Relaxed crystal structures

NaNbF6 (Fm-3m), relaxed in r2SCAN+U:
{"group": "Fm-3m", "cell": {"a": 8.351}, "sites": [["Na", "4a", 0, 0, 0], ["Nb", "4b", 0.5, 0.5, 0.5], ["F", "24e", 0.2721, 0, 0]]}

WMoF6 (Fm-3m), relaxed in r2SCAN+U:
{"group": "Fm-3m", "cell": {"a": 8.24}, "sites": [["W", "4a", 0, 0, 0], ["Mo", "4b", 0.5, 0.5, 0.5], ["F", "24e", 0.2506, 0, 0]]}

CsRbMo2F6 (F-43m), relaxed in r2SCAN+U:
{"group": "F-43m", "cell": {"a": 9.165}, "sites": [["Cs", "4a", 0, 0, 0], ["Rb", "4b", 0.5, 0.5, 0.5], ["Mo", "4c", 0.25, 0.25, 0.25], ["Mo", "4d", 0.75, 0.75, 0.75], ["F", "24g", 0.0249, 0.25, 0.25]]}

HgMo2F6 (Fm-3m), relaxed in r2SCAN+U:
{"group": "Fm-3m", "cell": {"a": 8.364}, "sites": [["Hg", "4a", 0, 0, 0], ["Mo", "8c", 0.25, 0.25, 0.25], ["F", "24d", 0, 0.25, 0.25]]}

RuMoF6 (Fm-3m), relaxed in r2SCAN+U:
{"group": "Fm-3m", "cell": {"a": 8.084}, "sites": [["Ru", "4a", 0, 0, 0], ["Mo", "4b", 0.5, 0.5, 0.5], ["F", "24e", 0.2462, 0, 0]]}

MoF (I4/mmm), relaxed in r2SCAN+U:
{"group": "I4/mmm", "cell": {"a": 4.566, "c": 4.223}, "sites": [["Mo", "2a", 0, 0, 0], ["F", "2b", 0, 0, 0.5]]}

NbMoF6 (Fm-3m), relaxed in r2SCAN+U:
{"group": "Fm-3m", "cell": {"a": 8.266}, "sites": [["Nb", "4a", 0, 0, 0], ["Mo", "4b", 0.5, 0.5, 0.5], ["F", "24e", 0.251, 0, 0]]}
